Relaxed point defects in Ag5InGa24Se40 (P1)

Each is one defect in a periodic cell, named by the atoms that it adds and removes. Nearby atoms may have rearranged, and its site needn't be the most stable one. Unless it was free, the lattice is the bulk crystal's, which may come from another functional.

One interstitial Ga atom (Ag10Ga49In2Se80, charge +2, atomic moments summing to 0.7 μB), loosely relaxed in r2SCAN+rVV10:
141
Lattice="1.2173 11.1789 -0.0015 3.1764 -0.3556 11.8121 22.1906 -5.23 -11.8002" pbc="T T T"
Se 20.759 -0.801 -10.7
Se 21.358 4.781 -10.689
Ga 21.817 -2.35 -9.28
Ga 22.457 3.229 -9.304
Se 17.743 -0.494 -8.816
Se 18.343 5.099 -8.812
Se 19.989 -3.643 -8.199
Se 20.614 1.952 -8.204
Ga 16.15 1.025 -7.756
Se 23.071 -0.931 -7.659
Se 23.685 4.658 -7.668
Ga 16.745 6.611 -7.748
Ga 18.537 -1.998 -7.119
Ga 19.154 3.591 -7.125
Se 14.6 -0.224 -6.466
Ga 21.506 0.496 -6.488
Se 15.186 5.373 -6.455
Ga 22.119 6.081 -6.493
Se 16.687 -3.164 -6.056
Se 17.302 2.428 -6.062
In 23.998 -2.599 -5.877
In 24.607 2.987 -5.885
Ga 12.94 1.282 -5.689
Ga 13.522 6.881 -5.676
Se 19.774 -0.794 -5.356
Se 20.389 4.794 -5.359
Se 11.165 -0.051 -4.778
Se 11.75 5.551 -4.751
Se 22.023 -3.856 -4.741
Se 22.631 1.734 -4.74
Ga 18.267 0.927 -4.407
Ga 18.879 6.513 -4.409
Se 13.611 -2.877 -4.07
Se 14.231 2.709 -4.075
Ag 9.815 1.822 -3.597
Ag 10.239 7.296 -3.534
Se 16.466 -0.425 -3.442
Se 17.077 5.166 -3.443
Ga 23.729 0.252 -3.054
Ga 24.344 5.844 -3.055
Se 18.971 -3.31 -2.98
Ga 12.054 -1.329 -3.004
Se 19.577 2.283 -2.981
Ga 12.681 4.263 -3.012
Se 7.853 0.366 -2.484
Se 21.966 -1.158 -2.397
Ga 15.031 1.208 -2.363
Se 22.584 4.432 -2.393
Ga 15.637 6.798 -2.367
Se 8.227 6.097 -2.317
Se 24.483 -3.867 -1.803
Se 25.094 1.708 -1.802
Se 11.71 8.549 -1.75
Ga 17.495 -1.916 -1.736
Se 11.106 3.01 -1.701
Ga 18.102 3.676 -1.734
Ga 6.321 2.029 -1.411
Se 13.168 0.05 -1.299
Se 13.781 5.638 -1.296
Ag 20.395 0.549 -1.192
Ag 21.01 6.137 -1.19
Ga 9.519 4.596 -0.99
Ga 8.857 -1.192 -0.835
Se 15.656 -3.182 -0.654
Se 16.269 2.403 -0.651
Ga 22.882 -2.494 -0.602
Ga 23.498 3.09 -0.602
Se 5.181 6.71 -0.519
Se 4.394 0.875 -0.34
Ag 25.303 -5.515 0.017
Se 18.461 -0.689 0.029
Ag 25.951 0.04 -0.002
Se 19.071 4.904 0.028
Se 8.228 8.72 -0.045
Se 7.731 3.338 0.202
Ga 14.195 -1.473 0.322
Ga 14.804 4.112 0.32
Se 21.268 -3.807 0.566
Se 21.874 1.783 0.561
Se 10.073 0.338 0.696
Ga 2.884 2.596 0.718
Se 10.71 5.957 0.719
Ga 3.588 8.1 0.679
Ag 5.614 -0.8 1.327
Se 12.968 2.786 1.3
Ag 6.044 5.072 1.267
Se 13.571 8.384 1.29
Ga 19.629 -2.302 1.394
Ga 20.239 3.29 1.391
Se 15.474 -0.12 1.779
Se 16.078 5.476 1.773
Ga 9.092 7.468 1.776
Se 1.277 1.283 1.889
Ga 8.531 1.803 1.877
Se 1.911 6.859 1.867
Se 17.844 -3.61 2.311
Se 18.456 1.981 2.305
Ga 10.928 -1.192 2.396
Se 4.08 3.829 2.391
Ga 11.529 4.397 2.382
Se 4.694 9.387 2.417
Ga 13.998 1.277 2.997
Ga 14.597 6.869 2.99
Se 6.849 0.658 3.087
Se 7.5 6.263 3.078
Se 10.24 8.879 3.434
Se 9.649 3.27 3.482
Ag 16.977 3.737 3.539
Ag 16.359 -1.863 3.551
Ga 5.187 2.245 3.75
Ga 5.831 7.824 3.772
Se 12.139 0.036 4.1
Se 12.741 5.628 4.082
Se 14.972 2.531 4.744
Se 15.558 8.123 4.747
Se 3.409 0.873 4.756
Se 4.025 6.464 4.759
Ga 11.256 7.322 5.028
Ga 10.674 1.732 5.079
Se 6.466 3.586 5.402
Se 7.105 9.159 5.457
Se 8.8 0.423 6.014
Se 9.414 6.014 6.016
Ga 4.317 -0.489 6.536
Se 11.986 3.117 6.482
Ga 4.926 5.117 6.54
Se 12.543 8.674 6.49
Ga 7.253 1.986 7.064
Ga 7.919 7.585 7.139
Ga 9.735 -1.182 7.632
Se 3.222 3.905 7.725
Ga 10.508 4.526 7.672
Se 3.823 9.496 7.722
Se 5.457 0.837 8.238
Se 6.044 6.473 8.22
Se 8.522 3.353 8.684
Se 9.213 8.796 8.824
Ga 6.367 -0.824 9.836
Ga 6.972 4.977 9.99
Se 5.279 3.474 10.636
Se 5.821 9.067 10.697

One interstitial In atom (Ag10Ga48In3Se80, charge +3), relaxed in r2SCAN+rVV10:
141
Lattice="1.2173 11.1789 -0.0015 3.1764 -0.3556 11.8121 22.1906 -5.23 -11.8002" pbc="T T T"
Se 20.754 -0.801 -10.703
Se 21.349 4.777 -10.687
Ga 21.8 -2.35 -9.277
Ga 22.445 3.223 -9.302
Se 17.75 -0.499 -8.813
Se 18.347 5.097 -8.808
Se 19.984 -3.652 -8.211
Se 20.608 1.944 -8.215
Ga 16.158 1.022 -7.757
Se 23.062 -0.927 -7.665
Se 23.677 4.658 -7.672
Ga 16.748 6.609 -7.747
Ga 18.538 -2.004 -7.117
Ga 19.153 3.587 -7.125
Se 14.606 -0.223 -6.461
Ga 21.491 0.498 -6.491
Ga 22.103 6.077 -6.496
Se 15.192 5.371 -6.449
Se 16.688 -3.165 -6.056
Se 17.303 2.426 -6.062
In 23.974 -2.595 -5.879
In 24.589 2.992 -5.884
Ga 12.951 1.281 -5.684
Ga 13.531 6.876 -5.671
Se 19.775 -0.799 -5.353
Se 20.386 4.787 -5.355
Se 11.175 -0.067 -4.778
Se 22.011 -3.861 -4.743
Se 22.625 1.731 -4.74
Se 11.757 5.541 -4.744
Ga 18.272 0.928 -4.406
Ga 18.883 6.515 -4.407
Se 13.628 -2.884 -4.069
Se 14.242 2.705 -4.07
Ag 9.898 1.855 -3.629
Ag 10.256 7.295 -3.54
Se 16.473 -0.426 -3.44
Se 17.084 5.163 -3.443
Ga 24.327 5.848 -3.051
Se 18.976 -3.31 -2.978
Ga 12.086 -1.33 -3.002
Ga 23.717 0.256 -3.046
Se 19.584 2.281 -2.98
Ga 12.705 4.263 -3.006
Se 7.917 0.34 -2.55
Se 21.956 -1.157 -2.401
Ga 15.049 1.207 -2.356
Se 22.575 4.429 -2.397
Ga 15.657 6.795 -2.361
Se 8.218 6.115 -2.325
Se 24.478 -3.858 -1.819
Se 25.094 1.713 -1.811
Se 11.704 8.568 -1.757
Ga 17.502 -1.916 -1.733
Se 11.115 3.009 -1.687
Ga 18.111 3.674 -1.734
In 6.306 2.012 -1.421
Se 13.178 0.051 -1.293
Se 13.794 5.636 -1.29
Ag 20.389 0.55 -1.186
Ag 21.003 6.135 -1.189
Ga 9.533 4.61 -1.029
Ga 8.874 -1.191 -0.805
Se 15.666 -3.185 -0.644
Ga 22.874 -2.489 -0.607
Se 16.282 2.398 -0.64
Ga 23.491 3.091 -0.604
Se 5.17 6.731 -0.539
Se 4.333 0.831 -0.286
Se 8.234 8.716 -0.056
Ag 25.264 -5.504 0.008
Se 18.464 -0.693 0.034
Ag 25.927 0.047 -0.01
Se 19.073 4.899 0.032
Se 7.721 3.401 0.236
Ga 14.208 -1.475 0.323
Ga 14.822 4.11 0.322
Se 21.267 -3.805 0.561
Se 21.873 1.785 0.561
Se 10.092 0.349 0.702
Se 10.69 5.943 0.71
Ga 3.57 8.111 0.678
Ga 2.846 2.622 0.751
Se 12.981 2.778 1.305
Ag 5.98 5.145 1.298
Se 13.579 8.379 1.291
Ga 19.628 -2.304 1.402
Ag 5.635 -0.846 1.36
Ga 20.238 3.289 1.401
Se 15.49 -0.131 1.788
Se 16.096 5.468 1.781
Ga 9.09 7.465 1.778
Se 1.261 1.273 1.882
Ga 8.535 1.793 1.875
Se 1.906 6.856 1.854
Se 17.843 -3.619 2.31
Se 18.454 1.972 2.306
Ga 10.949 -1.199 2.403
Se 4.086 3.82 2.412
Ga 11.554 4.397 2.375
Se 4.687 9.391 2.415
Ga 14.026 1.274 3.001
Ga 14.62 6.867 2.989
Se 6.851 0.653 3.08
Se 7.497 6.267 3.087
Se 10.243 8.878 3.431
Se 9.649 3.277 3.458
Ag 16.992 3.727 3.548
Ag 16.375 -1.875 3.563
Ga 5.19 2.231 3.773
Ga 5.821 7.828 3.775
Se 12.146 0.039 4.105
Se 12.741 5.636 4.085
Se 3.401 0.873 4.75
Se 14.978 2.532 4.753
Se 4.018 6.467 4.752
Se 15.561 8.12 4.753
Ga 11.257 7.324 5.024
Ga 10.676 1.732 5.051
Se 6.478 3.583 5.426
Se 7.104 9.169 5.453
Se 8.798 0.431 6.008
Se 9.41 6.011 6.017
Ga 4.293 -0.495 6.526
Se 11.992 3.106 6.463
Ga 4.901 5.117 6.539
Se 12.555 8.673 6.483
Ga 7.243 1.962 7.061
Ga 7.914 7.592 7.132
Ga 9.721 -1.204 7.6
Ga 10.554 4.546 7.645
Se 3.211 3.901 7.723
Se 3.815 9.495 7.724
Se 5.436 0.851 8.232
Se 6.048 6.459 8.217
Se 8.505 3.398 8.653
Se 9.212 8.797 8.826
Ga 6.349 -0.822 9.8
Ga 6.913 5.002 10.031
Se 5.255 3.459 10.64
Se 5.816 9.093 10.697

One interstitial In atom (Ag10Ga48In3Se80, charge +1), relaxed in r2SCAN+rVV10:
141
Lattice="1.2173 11.1789 -0.0015 3.1764 -0.3556 11.8121 22.1906 -5.23 -11.8002" pbc="T T T"
Se 20.764 -0.806 -10.706
Se 21.35 4.758 -10.669
Ga 21.823 -2.351 -9.282
Ga 22.455 3.205 -9.288
Se 17.755 -0.511 -8.822
Se 18.354 5.081 -8.814
Se 20.005 -3.66 -8.195
Se 20.614 1.924 -8.192
Ga 16.167 1.012 -7.763
Ga 16.761 6.6 -7.756
Se 23.695 4.627 -7.661
Se 23.075 -0.958 -7.641
Ga 18.553 -2.015 -7.122
Ga 19.169 3.575 -7.124
Se 14.608 -0.236 -6.487
Ga 21.524 0.475 -6.476
Se 15.205 5.348 -6.482
Ga 22.145 6.062 -6.487
Se 16.697 -3.173 -6.062
Se 17.308 2.42 -6.064
In 24.047 -2.613 -5.853
In 24.649 2.905 -5.923
Ga 12.945 1.274 -5.719
Ga 13.54 6.855 -5.707
Se 19.78 -0.81 -5.353
Se 20.394 4.786 -5.358
Se 11.178 -0.072 -4.827
Se 11.775 5.506 -4.811
Se 22.033 -3.862 -4.741
Se 22.646 1.722 -4.741
Ga 18.277 0.914 -4.415
Ga 18.887 6.505 -4.413
Se 13.625 -2.897 -4.099
Se 14.233 2.692 -4.09
Ag 9.858 1.885 -3.729
Ag 10.36 7.314 -3.599
Se 16.476 -0.437 -3.453
Se 17.084 5.154 -3.454
Ga 23.749 0.23 -3.06
Ga 24.336 5.817 -3.069
Se 18.98 -3.325 -2.979
Ga 12.063 -1.337 -3.039
Se 19.59 2.265 -2.987
Ga 12.66 4.24 -3.032
Se 7.992 0.272 -2.627
Se 21.973 -1.17 -2.399
Ga 15.037 1.197 -2.378
Se 22.576 4.409 -2.385
Se 8.345 6.192 -2.367
Ga 15.635 6.785 -2.383
In 5.878 1.739 -2.029
Se 24.469 -3.899 -1.797
Se 25.091 1.684 -1.78
Se 11.761 8.532 -1.757
Ga 17.495 -1.934 -1.745
Se 11.076 2.989 -1.745
Ga 18.11 3.659 -1.749
Se 13.175 0.04 -1.327
Se 13.783 5.614 -1.323
Ag 20.402 0.529 -1.192
Ag 21.015 6.121 -1.188
Ga 9.379 4.499 -1.062
Ga 8.87 -1.216 -0.881
Se 15.65 -3.19 -0.667
Se 16.276 2.393 -0.666
Ga 22.89 -2.508 -0.605
Ga 23.504 3.075 -0.596
Se 5.224 6.836 -0.401
Se 4.294 0.755 -0.206
Se 7.532 3.169 -0.11
Se 8.222 8.729 -0.086
Ag 25.297 -5.526 0.041
Se 18.462 -0.708 0.022
Se 19.07 4.886 0.021
Ga 14.183 -1.48 0.309
Ga 14.801 4.098 0.303
Se 21.271 -3.819 0.567
Se 10.061 0.342 0.635
Se 21.872 1.767 0.563
Se 10.624 5.872 0.627
Ga 2.948 2.635 0.754
Ga 3.576 8.11 0.789
Ag 6.098 4.97 1.167
Se 12.968 2.762 1.255
Se 13.566 8.38 1.278
Ga 19.633 -2.317 1.39
Ag 5.636 -0.901 1.42
Ga 20.242 3.277 1.387
Ga 8.43 1.839 1.686
Se 16.078 5.462 1.75
Ga 9.066 7.422 1.709
Se 15.469 -0.126 1.759
Se 1.286 1.316 1.87
Se 1.899 6.821 1.928
Se 17.849 -3.626 2.303
Ga 10.903 -1.173 2.349
Se 18.462 1.965 2.302
Ga 11.492 4.37 2.308
Se 4.156 3.82 2.45
Se 4.673 9.388 2.523
Se 6.864 0.692 3.033
Ga 13.982 1.266 2.973
Se 7.488 6.219 3.024
Ga 14.575 6.836 2.965
Se 9.587 3.26 3.342
Se 10.225 8.855 3.347
Ag 16.36 -1.867 3.527
Ag 16.967 3.723 3.521
Ga 5.84 7.772 3.782
Ga 5.277 2.284 3.886
Se 12.71 5.59 4.017
Se 12.108 0.062 4.054
Se 14.963 2.518 4.721
Se 15.576 8.086 4.706
Se 3.422 0.874 4.757
Se 4.092 6.367 4.793
Ga 11.247 7.321 4.936
Ga 10.567 1.735 4.997
Se 7.092 9.168 5.427
Se 6.56 3.355 5.663
Se 8.801 0.27 5.824
Se 9.406 6.084 5.94
Se 11.842 3.129 6.439
Se 12.591 8.593 6.394
Ga 4.286 -0.519 6.534
Ga 5.069 5.018 6.576
Ga 7.924 7.627 7.132
Ga 9.788 -1.232 7.504
Ga 7.563 1.547 7.573
Ga 10.51 4.7 7.646
Se 3.242 3.91 7.747
Se 3.78 9.459 7.701
Se 6.003 6.577 8.212
Se 5.32 0.76 8.293
Se 8.525 3.841 8.673
Se 9.202 8.86 8.793
Ga 6.236 -0.851 9.895
Ga 7.02 5.194 10.03
Se 5.417 3.536 10.647
Se 5.751 8.979 10.776
Ag 3.793 5.238 11.803

One interstitial In atom (Ag10Ga48In3Se80, charge +2, atomic moments summing to 0.7 μB), relaxed in r2SCAN+rVV10:
141
Lattice="1.2173 11.1789 -0.0015 3.1764 -0.3556 11.8121 22.1906 -5.23 -11.8002" pbc="T T T"
Se 20.747 -0.802 -10.702
Se 21.355 4.763 -10.687
Ga 21.786 -2.351 -9.269
Ga 22.459 3.212 -9.303
Se 17.751 -0.516 -8.828
Se 18.348 5.082 -8.82
Se 19.977 -3.662 -8.194
Se 20.621 1.933 -8.205
Ga 16.165 1.009 -7.773
Ga 16.75 6.593 -7.754
Se 23.065 -0.94 -7.661
Se 23.691 4.642 -7.67
Ga 18.533 -2.012 -7.118
Ga 19.162 3.576 -7.133
Se 14.616 -0.245 -6.491
Ga 21.508 0.484 -6.482
Se 15.191 5.346 -6.474
Ga 22.122 6.061 -6.495
Se 16.687 -3.181 -6.058
Se 17.309 2.413 -6.074
In 24 -2.611 -5.886
In 24.614 2.976 -5.883
Ga 12.957 1.259 -5.715
Ga 13.534 6.861 -5.697
Se 19.776 -0.809 -5.356
Se 20.391 4.775 -5.361
Se 11.193 -0.085 -4.809
Se 11.763 5.528 -4.777
Se 22.023 -3.866 -4.749
Se 22.636 1.725 -4.739
Ga 18.27 0.913 -4.416
Ga 18.883 6.496 -4.415
Se 13.644 -2.908 -4.1
Se 14.24 2.685 -4.092
Ag 9.894 1.866 -3.681
Ag 10.257 7.287 -3.565
Se 16.471 -0.443 -3.455
Se 17.084 5.143 -3.455
Ga 23.729 0.233 -3.058
Ga 24.344 5.843 -3.058
Se 18.978 -3.33 -2.988
Ga 12.075 -1.375 -3.036
Se 19.588 2.26 -2.991
Ga 12.688 4.243 -3.033
Se 8.097 0.187 -2.596
Se 21.968 -1.178 -2.405
Ga 15.035 1.189 -2.375
Se 22.593 4.417 -2.402
Se 8.226 6.098 -2.353
Ga 15.648 6.778 -2.378
Se 24.49 -3.879 -1.803
Se 25.093 1.69 -1.807
Se 11.79 8.448 -1.765
Ga 17.498 -1.937 -1.749
Se 11.107 3 -1.718
Ga 18.108 3.649 -1.75
In 6.241 1.871 -1.633
Se 13.167 0.024 -1.327
Se 13.802 5.6 -1.313
Ag 20.399 0.528 -1.197
Ag 21.015 6.115 -1.199
Ga 9.48 4.56 -1.025
Ga 8.932 -1.299 -0.857
Se 15.658 -3.195 -0.664
Se 16.281 2.373 -0.661
Ga 22.887 -2.506 -0.605
Ga 23.501 3.077 -0.605
Se 5.163 6.717 -0.533
Se 4.273 0.775 -0.194
Se 8.246 8.691 -0.077
Ag 25.302 -5.538 0.017
Se 18.466 -0.715 0.02
Ag 25.947 0.021 -0.004
Se 19.073 4.881 0.013
Se 7.687 3.313 0.14
Ga 14.192 -1.485 0.305
Ga 14.817 4.081 0.307
Se 21.274 -3.827 0.556
Se 21.876 1.767 0.553
Se 10.088 0.303 0.662
Ga 2.851 2.594 0.732
Se 10.684 5.921 0.68
Ga 3.582 8.101 0.679
Ag 6.019 5.056 1.233
Se 12.975 2.755 1.278
Se 13.579 8.368 1.286
Ga 19.631 -2.328 1.387
Ag 5.681 -0.874 1.375
Ga 20.241 3.274 1.383
Se 15.475 -0.14 1.766
Ga 8.524 1.788 1.799
Se 16.086 5.453 1.756
Ga 9.077 7.431 1.753
Se 1.237 1.288 1.898
Se 1.911 6.845 1.861
Se 17.846 -3.635 2.301
Se 18.46 1.96 2.292
Ga 11.533 4.375 2.34
Ga 10.93 -1.203 2.38
Se 4.076 3.815 2.392
Se 4.699 9.371 2.421
Ga 13.995 1.25 2.985
Ga 14.6 6.838 2.974
Se 6.875 0.661 3.078
Se 7.481 6.234 3.056
Se 9.644 3.247 3.421
Se 10.226 8.87 3.393
Ag 16.361 -1.883 3.535
Ag 16.974 3.714 3.522
Ga 5.191 2.23 3.74
Ga 5.823 7.797 3.767
Se 12.726 5.608 4.048
Se 12.128 0.024 4.093
Se 3.407 0.863 4.741
Se 14.972 2.507 4.73
Se 4.012 6.446 4.747
Se 15.563 8.097 4.726
Ga 10.655 1.727 5.044
Ga 11.24 7.314 4.97
Se 6.464 3.57 5.399
Se 7.104 9.158 5.434
Se 9.398 6.036 5.973
Se 8.814 0.428 6.052
Se 11.954 3.122 6.449
Se 12.541 8.63 6.435
Ga 4.327 -0.487 6.52
Ga 4.925 5.114 6.532
Ga 7.264 1.999 7.073
Ga 7.916 7.601 7.132
Ga 9.773 -1.229 7.63
Ga 10.494 4.567 7.619
Se 3.224 3.894 7.717
Se 3.827 9.506 7.712
Se 5.463 0.84 8.232
Se 5.992 6.533 8.193
Se 8.419 3.561 8.573
Se 9.205 8.809 8.825
Ga 6.344 -0.816 9.86
Ga 6.89 5.052 9.981
Se 5.272 3.46 10.623
Se 5.8 9.042 10.68

Se in place of one Ag atom (Ag9Ga48In2Se81, charge +3), relaxed in r2SCAN+rVV10:
140
Lattice="1.2173 11.1789 -0.0015 3.1764 -0.3556 11.8121 22.1906 -5.23 -11.8002" pbc="T T T"
Se 20.802 -0.779 -10.673
Se 21.37 4.725 -10.738
Ga 21.812 -2.335 -9.237
Ga 22.513 3.19 -9.201
Se 17.736 -0.486 -8.797
Se 18.379 5.087 -8.823
Se 20.022 -3.656 -8.188
Se 20.633 1.958 -8.202
Se 23.119 -0.955 -7.674
Ga 16.11 1.025 -7.725
Ga 16.73 6.612 -7.746
Se 23.727 4.666 -7.649
Ga 18.526 -1.999 -7.111
Ga 19.139 3.591 -7.102
Se 14.572 -0.222 -6.45
Ga 21.519 0.461 -6.494
Se 15.199 5.354 -6.468
Ga 22.125 6.061 -6.466
Se 16.696 -3.172 -6.06
Se 17.313 2.42 -6.041
Ga 12.893 1.29 -5.652
Ga 13.518 6.869 -5.663
Se 19.791 -0.801 -5.359
Se 20.389 4.797 -5.347
Se 11.132 -0.054 -4.764
Se 22.668 1.713 -4.763
Se 11.75 5.537 -4.768
Se 22.071 -3.83 -4.749
Ga 18.264 0.919 -4.374
Ga 18.857 6.519 -4.376
Se 13.613 -2.888 -4.067
Se 14.212 2.71 -4.061
Ag 9.636 1.702 -3.533
Ag 10.248 7.278 -3.523
Se 16.463 -0.424 -3.44
Se 17.071 5.16 -3.437
Ga 24.354 5.784 -3.178
Ga 23.793 0.225 -3.112
Se 18.968 -3.282 -2.987
Ga 12.007 -1.353 -3.004
Se 19.594 2.282 -2.968
Ga 12.611 4.243 -2.996
Se 22.038 -1.187 -2.38
Ga 14.992 1.207 -2.353
Se 22.554 4.48 -2.432
Se 7.643 0.489 -2.325
Se 8.23 6.088 -2.326
Ga 15.603 6.795 -2.349
Se 24.434 -3.885 -1.758
Se 25.135 1.704 -1.847
Ga 17.451 -1.92 -1.726
Se 11.046 2.986 -1.729
Ga 18.06 3.654 -1.728
Se 11.669 8.567 -1.73
Se 13.152 0.032 -1.303
Se 13.763 5.622 -1.296
Ag 20.425 0.539 -1.191
Ag 20.97 6.178 -1.189
Ga 8.78 -1.114 -0.937
Ga 9.376 4.486 -0.94
Ga 23.456 3.023 -0.772
Se 15.647 -3.187 -0.638
Se 16.251 2.395 -0.641
Ga 22.807 -2.435 -0.484
Se 4.664 0.993 -0.532
Se 5.191 6.678 -0.539
Se 18.493 -0.691 0.018
Se 0.01 0.002 0.023
Se 7.592 3.157 -0.022
Se 19.082 4.888 0.018
Se 8.217 8.732 -0.027
Ga 14.156 -1.474 0.339
Ga 14.768 4.112 0.342
Ga 3.176 2.526 0.498
Se 21.244 -3.815 0.601
Se 21.934 1.812 0.566
Se 10.065 0.32 0.672
Se 10.67 5.902 0.678
Ga 3.685 7.963 0.787
Ag 6.14 4.937 1.192
Ag 5.569 -0.708 1.25
Se 12.947 2.771 1.296
Se 13.553 8.366 1.297
Ga 19.594 -2.288 1.44
Ga 20.228 3.299 1.402
Ga 8.511 1.875 1.731
Ga 9.112 7.451 1.735
Se 15.454 -0.121 1.781
Se 1.363 1.321 1.808
Se 16.063 5.471 1.78
Se 1.885 6.815 1.873
Se 17.829 -3.62 2.311
Se 18.471 1.972 2.302
Ga 10.889 -1.185 2.372
Se 4.059 3.761 2.357
Ga 11.505 4.401 2.374
Se 4.712 9.365 2.425
Se 6.903 0.654 3.039
Ga 13.955 1.264 3.004
Se 7.496 6.216 3.029
Ga 14.565 6.858 3.003
Se 9.632 3.254 3.435
Se 10.233 8.841 3.433
Ag 16.952 3.723 3.535
Ag 16.333 -1.857 3.551
Ga 5.297 2.238 3.71
Ga 5.902 7.798 3.747
Se 12.112 0.017 4.097
Se 12.723 5.613 4.094
Se 3.469 0.872 4.715
Se 14.963 2.521 4.737
Se 4.072 6.423 4.75
Se 15.566 8.106 4.748
Ga 10.651 1.733 5.058
Ga 11.255 7.323 5.053
Se 6.524 3.568 5.435
Se 7.145 9.145 5.425
In 1.905 2.603 5.891
In 2.494 8.16 5.892
Se 8.807 0.403 6.032
Se 9.42 5.987 6.022
Ga 4.411 -0.482 6.491
Se 11.954 3.086 6.494
Ga 5.016 5.103 6.543
Se 12.548 8.664 6.511
Ga 7.385 2.015 7.138
Ga 7.988 7.584 7.123
Ga 9.861 -1.107 7.723
Se 3.261 3.883 7.72
Ga 10.473 4.472 7.716
Se 3.874 9.504 7.685
Se 5.474 0.857 8.207
Se 6.109 6.455 8.229
Se 8.635 3.23 8.808
Se 9.22 8.806 8.812
Ga 6.557 -0.686 9.815
Ga 7.121 4.854 9.863
Se 5.317 3.502 10.623
Se 5.955 9.079 10.746
Ag 3.789 5.259 11.751

Se in place of one Ag atom (Ag9Ga48In2Se81, charge +1), relaxed in r2SCAN+rVV10:
140
Lattice="1.2173 11.1789 -0.0015 3.1764 -0.3556 11.8121 22.1906 -5.23 -11.8002" pbc="T T T"
Se 20.777 -0.823 -10.699
Se 21.37 4.767 -10.682
Ga 21.917 -2.368 -9.333
Ga 22.522 3.218 -9.331
Se 17.806 -0.55 -8.811
Se 18.365 5.087 -8.788
Se 20.073 -3.663 -8.203
Se 20.666 1.939 -8.2
Ga 16.822 6.676 -7.758
Se 23.12 -0.948 -7.667
Ga 16.236 0.902 -7.682
Se 23.735 4.636 -7.672
Ga 18.651 -2.036 -7.108
Ga 19.22 3.559 -7.113
Se 14.577 -0.274 -6.475
Ga 21.582 0.485 -6.487
Ga 22.194 6.06 -6.49
Se 15.306 5.512 -6.32
Se 17.335 2.407 -6.06
Se 16.761 -3.149 -6.046
In 24.075 -2.626 -5.893
Ga 13.447 6.951 -5.682
Ga 12.931 1.228 -5.625
Se 20.419 4.798 -5.351
Se 19.827 -0.788 -5.341
Se 11.117 -0.045 -4.779
Se 11.732 5.544 -4.827
Se 22.065 -3.862 -4.74
Se 22.679 1.74 -4.744
Ga 18.301 0.91 -4.385
Ga 18.92 6.51 -4.38
Se 13.581 -2.86 -4.076
Se 14.208 2.707 -4.083
Ag 10.224 7.31 -3.58
Ag 9.601 1.714 -3.55
Se 16.473 -0.411 -3.43
Se 17.103 5.181 -3.415
Ga 23.779 0.239 -3.073
Ga 24.388 5.82 -3.07
Ga 11.972 -1.335 -2.995
Se 19.582 2.292 -2.957
Ga 12.59 4.258 -3.039
Se 18.98 -3.291 -2.942
Se 22.001 -1.158 -2.391
Ga 15.001 1.213 -2.357
Se 22.6 4.43 -2.388
Se 8.259 6.087 -2.363
Ga 15.603 6.803 -2.372
Se 7.627 0.5 -2.349
Se 24.518 -3.899 -1.801
Se 25.109 1.697 -1.784
Se 11.043 3.002 -1.769
Se 11.63 8.583 -1.755
Ga 17.461 -1.916 -1.717
Ga 18.072 3.655 -1.714
Se 13.73 5.652 -1.354
Se 13.139 0.057 -1.317
Ag 20.415 0.531 -1.2
Ag 21.005 6.108 -1.183
Ga 8.734 -1.094 -0.942
Ga 9.359 4.494 -0.947
Se 15.626 -3.175 -0.649
Ga 22.936 -2.515 -0.619
Se 16.214 2.438 -0.645
Ga 23.531 3.086 -0.607
Se 4.608 1.052 -0.529
Se 5.218 6.639 -0.528
Ag 25.355 -5.569 0.013
Se 7.588 3.166 -0.044
Se 8.19 8.747 -0.042
Se 18.489 -0.708 0.052
Se 19.037 4.905 0.053
Ga 14.132 -1.473 0.309
Ga 14.728 4.173 0.317
Se 21.302 -3.835 0.546
Se 21.865 1.783 0.575
Ga 3.039 2.469 0.623
Ga 3.647 8.055 0.625
Se 10.032 0.341 0.664
Se 10.649 5.924 0.666
Ag 5.522 -0.66 1.207
Se 12.884 2.818 1.242
Ag 6.137 4.931 1.213
Se 13.514 8.408 1.271
Ga 19.674 -2.344 1.38
Ga 20.3 3.358 1.355
Ga 8.441 1.878 1.73
Ga 9.061 7.471 1.729
Se 15.427 -0.11 1.753
Se 15.991 5.473 1.786
Se 1.339 1.257 1.851
Se 1.945 6.843 1.855
Se 17.859 -3.61 2.304
Se 18.515 1.872 2.316
Ga 10.842 -1.16 2.361
Se 4.099 3.782 2.372
Ga 11.436 4.428 2.378
Se 4.708 9.369 2.373
Ga 13.86 1.267 2.877
Ga 14.507 6.865 2.945
Se 6.879 0.647 3.04
Se 7.499 6.24 3.041
Se 9.589 3.262 3.431
Se 10.209 8.866 3.424
Ag 16.33 -1.861 3.503
Ga 5.243 2.228 3.723
Ga 5.857 7.818 3.722
Se 17.35 3.232 4.022
Se 12.101 0.054 4.081
Se 12.681 5.645 4.074
Se 3.449 0.846 4.748
Se 14.998 2.467 4.674
Se 4.065 6.432 4.744
Se 15.53 8.14 4.679
Ga 10.591 1.749 5.066
Ga 11.201 7.343 5.062
Se 6.503 3.548 5.435
Se 7.112 9.136 5.438
In 2.503 8.191 5.9
Se 8.783 0.411 6.028
Se 9.392 6.004 6.026
Ga 4.39 -0.478 6.541
Se 11.938 3.093 6.463
Ga 5 5.109 6.54
Se 12.522 8.708 6.47
Ga 7.335 2.017 7.158
Ga 7.938 7.603 7.164
Ga 9.796 -1.118 7.726
Se 3.253 3.906 7.718
Ga 10.431 4.482 7.706
Se 3.864 9.489 7.718
Se 5.491 0.838 8.238
Se 6.094 6.426 8.242
Se 8.634 3.229 8.8
Se 9.219 8.814 8.818
Ga 6.475 -0.743 9.939
Ga 7.099 4.844 9.928
Se 5.309 3.48 10.66
Se 5.904 9.071 10.672
Ag 3.794 5.248 11.8
